Relaxed structures from a DFT study of gaseous PdH(acac); name: (acetylacetonato)hydridopalladium

They can include metastable forms and fragments. An ion may have rearranged or come apart. Learned potentials proposed many of the starting structures.

The neutral form of PdH(acac) (5 C, 8 H, 2 O and 1 Pd atoms, singlet), relaxed in ωB97X-D3(BJ):
16
pbc="F F F"
Pd 1.44 1.301 -1.908
H 2.823 1.072 -2.491
C 1.419 -1.928 0.836
C 0.941 -0.711 0.075
O 1.806 -0.286 -0.768
C -0.333 -0.196 0.352
C -0.961 0.924 -0.244
C -2.351 1.308 0.212
O -0.46 1.658 -1.143
H 2.353 -1.678 1.361
H 0.676 -2.289 1.559
H 1.652 -2.73 0.118
H -0.905 -0.722 1.117
H -2.742 0.642 0.992
H -2.329 2.342 0.589
H -3.027 1.292 -0.657

The cation of PdH(acac) (5 C, 8 H, 2 O and 1 Pd atoms, charge +1, doublet), relaxed in ωB97X-D3(BJ):
16
pbc="F F F"
Pd 0.162 2.111 -2.257
H 2.235 0.098 -1.762
C 1.972 -1.452 0.003
C 0.994 -0.379 -0.357
O 1.377 0.391 -1.422
C -0.171 -0.172 0.301
C -1.226 0.816 0.086
C -2.397 0.755 1.02
O -1.232 1.693 -0.798
H 2.946 -1.005 0.265
H 1.619 -2.04 0.859
H 2.119 -2.134 -0.851
H -0.354 -0.858 1.129
H -2.872 -0.237 0.951
H -2.047 0.875 2.058
H -3.125 1.538 0.776

The anion of PdH(acac) (5 C, 8 H, 2 O and 1 Pd atoms, charge -1, doublet), relaxed in ωB97X-D3(BJ):
16
pbc="F F F"
Pd 1.532 1.466 -2.096
H 2.916 1.512 -2.912
C 1.356 -2.008 0.933
C 0.951 -0.774 0.123
O 1.8 -0.365 -0.694
C -0.34 -0.229 0.384
C -0.924 0.899 -0.238
C -2.33 1.297 0.21
O -0.426 1.632 -1.129
H 2.282 -1.78 1.486
H 0.581 -2.338 1.642
H 1.585 -2.83 0.236
H -0.941 -0.735 1.143
H -2.738 0.638 0.991
H -2.305 2.333 0.585
H -3 1.281 -0.665
